Relaxed structures: Fm-3m Pd(111) on Pm-3m NdHg(111)

4 cells of Pd(111) on 1 of NdHg(111), with [01-1] along [10-1]; the film is strained by −2.5% and −2.5% in the plane and +2.7% along its normal. The learned potential PET-MAD placed the film on the substrate, for up to three pairs of terminations. DFT then relaxed up to 6 Å on each side of the interface, with the rest of the substrate held and the rest of the film rigid, and the same atoms of each slab alone.

The interface (Hg6Nd6Pd24), relaxed in r2SCAN+rVV10:
36
Lattice="5.3741 0 0 -2.687 4.6541 0 0 0 40.32" pbc="T T F"
Hg -0.007 3.093 7.373
Nd 2.68 1.542 8.262
Hg 2.68 4.646 9.348
Nd -0.005 3.099 10.594
Hg 2.685 1.552 11.656
Nd 0 0 12.876
Hg 0 3.103 13.973
Nd 2.703 1.55 15.234
Hg -2.653 4.644 15.978
Nd 0.022 3.106 17.393
Hg 2.71 1.558 18.918
Nd 0.017 0.011 19.156
Pd 0.015 3.119 20.178
Pd 1.371 0.807 21.382
Pd 4.027 0.804 21.392
Pd 2.696 3.103 21.383
Pd 0.038 1.574 23.648
Pd -1.293 3.88 23.636
Pd 1.37 3.881 23.649
Pd 2.725 1.56 23.729
Pd 0.031 0.014 25.968
Pd 2.717 0.008 25.982
Pd -1.307 2.345 25.981
Pd 1.37 2.344 25.981
Pd 1.357 0.801 28.281
Pd 4.044 0.801 28.281
Pd 0.014 3.128 28.281
Pd 2.701 3.128 28.281
Pd 0.018 1.575 30.567
Pd 2.704 1.575 30.567
Pd -1.326 3.902 30.567
Pd 1.361 3.902 30.567
Pd 0.016 0.027 32.882
Pd 2.703 0.027 32.882
Pd -1.328 2.354 32.882
Pd 1.36 2.354 32.882

The strained slab of Fm-3m Pd(111) alone (Pd24), relaxed in r2SCAN+rVV10:
24
Lattice="5.3741 0 0 -2.687 4.6541 0 0 0 25.6" pbc="T T F"
Pd 1.397 0.786 7.031
Pd 4.084 0.786 7.031
Pd 0.053 3.113 7.031
Pd 2.74 3.113 7.031
Pd 0.041 1.567 9.342
Pd 2.728 1.567 9.342
Pd -1.302 3.894 9.342
Pd 1.385 3.894 9.342
Pd 0.036 0.02 11.641
Pd 2.723 0.02 11.641
Pd -1.308 2.347 11.641
Pd 1.379 2.347 11.641
Pd 1.371 0.802 13.94
Pd 4.058 0.802 13.94
Pd 0.028 3.129 13.94
Pd 2.715 3.129 13.94
Pd 0.032 1.577 16.226
Pd 2.719 1.577 16.226
Pd -1.312 3.904 16.226
Pd 1.375 3.904 16.226
Pd 0.03 0.028 18.54
Pd 2.717 0.028 18.54
Pd -1.313 2.355 18.54
Pd 1.374 2.355 18.54

The interface (Hg6Nd6Pd24), relaxed in r2SCAN+rVV10:
36
Lattice="5.3741 0 0 -2.687 4.6541 0 0 0 40.32" pbc="T T F"
Nd 2.679 4.639 7.304
Hg -0.009 3.089 8.175
Nd 2.681 1.544 9.482
Hg 2.685 4.653 10.554
Nd -0.001 3.101 11.818
Hg 2.687 1.551 12.973
Nd 0 0 14.07
Hg 0.003 3.101 15.175
Nd 2.677 1.557 16.177
Hg 5.364 0.005 17.492
Nd 0 3.101 19.04
Hg 2.685 1.551 19.215
Pd 2.688 4.651 20.412
Pd -1.34 2.33 21.463
Pd 1.336 2.329 21.471
Pd -0.003 4.645 21.463
Pd 1.336 0.756 23.718
Pd 4.052 0.759 23.709
Pd 2.697 3.113 23.719
Pd 0.011 3.093 23.754
Pd -0.009 1.549 26.041
Pd 2.681 1.551 26.034
Pd -1.352 3.879 26.043
Pd 1.338 3.881 26.041
Pd 2.65 0.017 28.343
Pd 5.337 0.017 28.343
Pd 1.307 2.344 28.343
Pd 3.994 2.344 28.343
Pd 1.31 0.792 30.63
Pd 3.997 0.792 30.63
Pd -0.033 3.119 30.63
Pd 2.654 3.119 30.63
Pd -0.035 1.57 32.944
Pd 2.652 1.57 32.944
Pd -1.378 3.897 32.944
Pd 1.309 3.897 32.944
